Tetragonal Cs2PdMgBr6 from first principles

Cs2PdMgBr6 was built from Cs2PdHgBr6 (I4/mmm; itself a constructed crystal) by replacing Hg by Mg.

VASP relaxed the cell in HSE06, with PBE PAW potentials (Mg, Br, Pd, Cs_sv), a 450 eV cutoff, Gaussian smearing of 0.02 eV, 25% exact exchange screened at 0.2 1/Å, and energies, forces and stresses corrected to twice the k-points along each axis by r2SCAN's change. A copy was also relaxed with r2SCAN (VASP) and the machine-learned potential PET-MAD-S 1.6.

Computing times, on virtual CPUs of a shared Intel Xeon server
Method | k-points | One run
HSE06 (VASP) | 2×2×2 | not given
r2SCAN (VASP) | 4×4×4 | not given
DD-r2SCANH (VASP) | 2×2×2 | not given
PET-MAD-S 1.6 | n/a | under 1 s on 1 CPU
PBEsol+DMFT (w2dynamics) | 6×6×6 | 16 min on 8 CPUs
One run is the wall time to compute the 10-atom cell from scratch, at fixed geometry with those k-points, plus any analysis of its bands, orbitals and charges, which differs between methods. One run of DD-r2SCANH (VASP) leaves out the run for its permittivity. Semilocal runs correct the energies, forces and stresses of HSE06 (VASP) for a coarse k-mesh, and a single run's time leaves them out. DMFT's k-points and times are for primitive cells, which can have fewer atoms, and one run covers its bands and all the iterations of its loop.

A machine-learned potential finds that this structure, once disturbed, distorts and gains at least 24 meV per atom. The formation energy's elemental references include the Br2 molecule. Optical values are for the mean permittivity over polarisations, from direct transitions, broadened by 0.1 eV or more, and lack excitons, local fields and phonons. They have a k-mesh of their own (6×6×6), which can leave them a few per cent off. For HSE06 they come from its own bands, often on a coarser mesh. The onset of absorption is not the band gap. In tests on known crystals, it was typically 23% too low in PBEsol and 8% too low in r2SCAN, but 9% too high with the hybrid HSE06. In tests on transparent crystals, the index at 589 nm was typically 11% too high in PBEsol and 6% too high in r2SCAN, and 3 or 4% off with the hybrid HSE06. The HSE06 k-mesh is coarse, which can put its gap about 0.05 eV off.

Band gap (eV): HSE06 gives 2.12, r2SCAN gives 0.81
Formation energy (eV/atom): HSE06 gives −1.437, r2SCAN gives −1.543, PET-MAD-S 1.6 gives −1.559
Volume per atom (Å³): HSE06 gives 34.15, r2SCAN gives 32.82, PET-MAD-S 1.6 gives 32.20
Onset of strong absorption (10 per μm), in eV: HSE06 gives 2.90, r2SCAN gives 2.09
Reflectance at 589 nm (%): HSE06 gives 12.0, r2SCAN gives 20.1
Refractive index at 589 nm: HSE06 gives 2.06, r2SCAN gives 2.51

In HSE06 the gap is indirect; the valence edge is mainly Br p and Pd d. Dynamical mean-field theory (PBEsol+DMFT in w2dynamics; U = 5.2 eV and J = 0.7 eV on Pd d; a static U of 3 eV on Br p) describes the paramagnet at 600 K. Such results depend on U and J, and a gap is typically 0.6 eV off. The paramagnet is an insulator, whose states are 48% Pd d just below the gap and 39% just above. It has a gap of about 1.1 eV and no large unscreened d moment.

At 0 K, PET-MAD-S 1.6 finds a vibration that is very soft or unstable.

The crystal is tetragonal, I4/mmm (No. 139), with a = 7.547 Å, c = 11.992 Å. Its sites are Br 4e (0, 0, 0.2052), 8h (0.270, 0.270, 0); Pd 2b (0, 0, 1/2); Cs 4d (0, 1/2, 1/4); Mg 2a (0, 0, 0).